Fr2Na2TeSe (Imma)

Fr2Na2TeSe was derived from FrNaTe (P4/nmm; itself a constructed crystal) by replacing 50% of the Te by Se in an ordered pattern.

We optimised the atoms and lattice with plane-wave r2SCAN in our DFT code, keeping the symmetry. We then ran the hybrid HSE06 (VASP) on the result. For comparison we relaxed it with PBEsol (our DFT code).

Computing times, on virtual CPUs of a shared AMD EPYC server
Method | k-points | One run
r2SCAN (our DFT code) | 4×4×4 | 77 s on 2 CPUs
PBEsol (our DFT code) | 4×4×4 | 74 s on 1 CPU
r2SCAN+D4 (our DFT code) | 4×4×4 | 56 s on 2 CPUs
TASK (VASP) | 4×4×4 | not given
CAM-B3LYP (our DFT code) | 2×2×2 | 90 s on 2 CPUs
HSE06 (VASP) | 2×2×2 | not given
One run is the wall time to compute the 12-atom cell from scratch, at fixed geometry with those k-points, plus any analysis of its bands, orbitals and charges, which differs between methods.

Spin-orbit coupling is left out of the properties listed below, though the crystal holds Te.

Property | Method and value
Band gap (eV) | r2SCAN gives 2.16, HSE06 gives 2.41, PBEsol gives 1.61
Formation energy (eV/atom) | r2SCAN gives −1.227, PBEsol gives −1.006
Volume per atom (Å³) | r2SCAN gives 38.52, PBEsol gives 36.95
Mean static permittivity | r2SCAN gives 9.1, PBEsol gives 10.1
Bulk modulus (GPa) | PBEsol gives 17

In r2SCAN the gap is indirect; the valence edge is mainly Te p and Se p. CAM-B3LYP typically makes a semiconductor's gap 2.5 eV too wide. The hybrid CAM-B3LYP in our DFT code disagrees on the band gap, giving 4.92 eV. TASK in the program VASP disagrees on the band gap, giving 4.04 eV.

At 0 K, r2SCAN finds no imaginary vibration at the zone centre. Its r2SCAN energy of mixing from FrNaTe and FrNaSe in the P4/nmm structure is +11 meV/atom.

The crystal is orthorhombic (Imma). Its primitive cell in POSCAR format:
Fr2Na2TeSe
1.0
-5.2037 5.2037 0
-5.2324 -5.2324 0
5.2181 0.0144 8.4875
Na Se Te Fr
4 2 2 4
Direct
0 0.0153 0
0.5 0.4847 0
0 0.4847 0
0.5 0.0153 0
0.1575 0.1575 0.8149
0.8425 0.3425 0.1851
0.6532 0.6532 0.8064
0.3468 0.8468 0.1936
0.9254 0.9254 0.3508
0.422 0.422 0.3439
0.578 0.078 0.6561
0.0746 0.5746 0.6492